Relaxed point defects in ScGeTe4 (Cmc21)

Each is one defect in a periodic cell, named by the atoms that it adds and removes. Nearby atoms may have rearranged, and its site needn't be the most stable one. Unless it was free, the lattice is the bulk crystal's, which may come from another functional.

One Te vacancy (Ge10Sc10Te39), relaxed in r2SCAN+rVV10:
59
Lattice="0 0 11.2231 -9.8003 -8.1083 0 19.6006 0 0" pbc="T T T"
Sc -5.915 -5.466 -0.001
Sc 5.915 -5.466 -0.001
Te 0 -6.495 2.125
Te -4.005 -6.472 2.165
Te 4.005 -6.472 2.165
Te 7.919 -6.45 2.204
Te 11.682 -6.45 2.204
Ge -1.968 -3.749 2.329
Ge 1.968 -3.749 2.329
Ge 5.914 -3.607 2.377
Ge 9.8 -3.555 2.351
Ge 13.687 -3.607 2.377
Te 0 -1.951 2.634
Te 3.87 -1.886 2.675
Te 15.731 -1.886 2.675
Te 7.85 -1.751 2.745
Te 11.75 -1.751 2.745
Te -1.958 -4.681 4.837
Te 1.958 -4.681 4.837
Te 9.8 -4.59 4.81
Te 5.849 -4.627 4.856
Te 13.752 -4.627 4.856
Te 1.868 -0.289 5.444
Te 5.787 -0.308 5.444
Te 13.813 -0.308 5.444
Te 17.732 -0.289 5.444
Sc 0 -2.629 5.542
Sc 3.866 -2.565 5.575
Sc 7.748 -2.561 5.57
Sc 11.853 -2.561 5.57
Sc 15.735 -2.565 5.575
Te 9.8 -1.576 7.301
Te -1.862 -1.604 7.804
Te 1.862 -1.604 7.804
Te 5.726 -1.645 7.808
Te 13.874 -1.645 7.808
Ge 0 -4.525 7.903
Ge -3.897 -4.442 7.958
Ge 3.897 -4.442 7.958
Ge 7.877 -4.204 8.047
Ge 11.723 -4.204 8.047
Te -1.972 -6.314 8.256
Te 1.972 -6.314 8.256
Te -5.949 -6.12 8.311
Te 5.949 -6.12 8.311
Te 9.8 -6.052 8.298
Te 0 -3.551 10.4
Te -3.875 -3.482 10.459
Te 3.875 -3.482 10.459
Te 7.825 -3.357 10.547
Te 11.775 -3.357 10.547
Te -4.029 -7.788 11.013
Te 0 -7.835 10.987
Te 4.029 -7.788 11.013
Te -7.903 -7.748 11.055
Te 7.903 -7.748 11.055
Sc -1.978 -5.609 11.153
Sc 1.978 -5.609 11.153
Sc 9.8 -5.412 11.204
